Relaxed point defects in HfTi4C4N (R-3m)

Each is one defect in a periodic cell, named by the atoms that it adds and removes. Nearby atoms may have rearranged, and its site needn't be the most stable one. Unless it was free, the lattice is the bulk crystal's, which may come from another functional.

One N vacancy (C36Hf9N8Ti36), relaxed in r2SCAN:
89
Lattice="4.6477 8.05 0 -9.2953 0 0 -15.4922 -7.1555 12.6113" pbc="T T T"
Hf -9.292 -0.002 0.003
Hf -7.746 2.683 0.006
Hf -4.648 2.683 0
Hf -6.196 5.367 0.006
Hf -3.097 5.37 0
Hf -1.551 8.047 0
C -7.746 0.894 1.385
C -4.65 0.893 1.385
C -1.546 0.892 1.385
C -6.196 3.577 1.384
C -3.098 3.581 1.385
C -0.001 3.578 1.385
C -4.647 6.261 1.385
C -1.549 6.261 1.382
C 1.549 6.262 1.385
Ti -10.852 -0.889 2.584
Ti -7.746 -0.895 2.628
Ti -4.639 -0.89 2.582
Ti -9.304 1.793 2.584
Ti -6.189 1.791 2.583
Ti -3.097 1.788 2.593
Ti -7.746 4.472 2.6
Ti -4.645 4.464 2.583
Ti -1.549 4.463 2.582
C -12.393 0.005 3.876
C -9.287 -0.005 3.903
C -6.205 -0.005 3.902
C -10.848 2.681 3.876
C -7.745 2.675 3.882
C -4.643 2.681 3.877
C -9.303 5.371 3.88
C -6.189 5.37 3.882
C -3.098 5.376 3.902
Ti -9.389 -1.844 5.023
Ti -6.101 -1.844 5.021
Ti -10.836 0.889 5.042
Ti -4.655 0.89 5.042
Ti -7.745 1.004 5.023
Ti -3.098 3.586 5.042
Ti -12.392 -1.779 5.071
Ti -9.303 3.571 5.071
Ti -6.189 3.573 5.07
N -15.491 -3.578 6.306
N -12.394 -3.578 6.31
N -9.295 -3.578 6.306
N -13.943 -0.895 6.306
N -10.845 -0.894 6.306
N -12.394 1.789 6.302
N -9.296 1.789 6.306
N -6.197 1.789 6.306
Ti -12.396 -0.009 7.541
Ti -13.951 2.688 7.542
Ti -10.837 2.69 7.541
Ti -17.042 -2.792 7.589
Ti -13.952 -2.678 7.569
Ti -10.837 -2.679 7.569
Ti -15.398 0.055 7.589
Ti -9.391 0.055 7.59
Ti -7.747 2.675 7.569
C -17.042 -4.464 8.73
C -13.939 -4.469 8.735
C -10.849 -4.47 8.735
C -15.5 -1.784 8.708
C -12.394 -1.794 8.735
C -9.288 -1.784 8.71
C -13.95 0.891 8.73
C -10.837 0.89 8.731
C -7.746 0.885 8.71
Ti -18.599 -3.58 10.028
Ti -15.484 -3.582 10.028
Ti -12.395 -3.577 10.018
Ti -17.042 -0.894 9.983
Ti -13.935 -0.9 10.028
Ti -10.853 -0.899 10.029
Ti -15.495 1.797 10.028
Ti -12.394 1.789 10.012
Ti -9.295 1.798 10.029
C -21.689 -5.37 11.226
C -18.592 -5.366 11.227
C -15.491 -5.367 11.226
C -20.137 -2.682 11.226
C -17.042 -2.683 11.227
C -13.946 -2.681 11.226
C -18.591 0 11.229
C -15.492 0 11.227
C -12.393 -0.001 11.226
Hf -17.041 -4.472 12.605
Hf -15.495 -1.787 12.608
Hf -13.943 0.894 12.605
